Relaxed crystal structures

Ta2O5 (Pmmm), relaxed in r2SCAN:
{"group": "Pmmm", "cell": {"a": 6.456, "b": 3.666, "c": 3.857}, "sites": [["Ta", "1a", 0, 0, 0], ["Ta", "1f", 0.5, 0.5, 0], ["O", "1c", 0, 0, 0.5], ["O", "1h", 0.5, 0.5, 0.5], ["O", "1e", 0, 0.5, 0], ["O", "2i", 0.3203, 0, 0]]}

Ta2O5 (P6/mmm), relaxed in r2SCAN:
{"group": "P6/mmm", "cell": {"a": 7.271, "c": 3.856}, "sites": [["Ta", "1a", 0, 0, 0], ["Ta", "3f", 0.5, 0, 0], ["O", "1b", 0, 0, 0.5], ["O", "3g", 0.5, 0, 0.5], ["O", "6l", 0.1878, 0.3756, 0]]}

Ta2O5 (Pmmm), relaxed in r2SCAN:
{"group": "Pmmm", "cell": {"a": 3.828, "b": 3.888, "c": 13.151}, "sites": [["Ta", "1a", 0, 0, 0], ["Ta", "2q", 0, 0, 0.2926], ["Ta", "1g", 0, 0.5, 0.5], ["O", "1b", 0.5, 0, 0], ["O", "1e", 0, 0.5, 0], ["O", "2q", 0, 0, 0.158], ["O", "2s", 0.5, 0, 0.317], ["O", "2r", 0, 0.5, 0.3431], ["O", "1c", 0, 0, 0.5], ["O", "1h", 0.5, 0.5, 0.5]]}
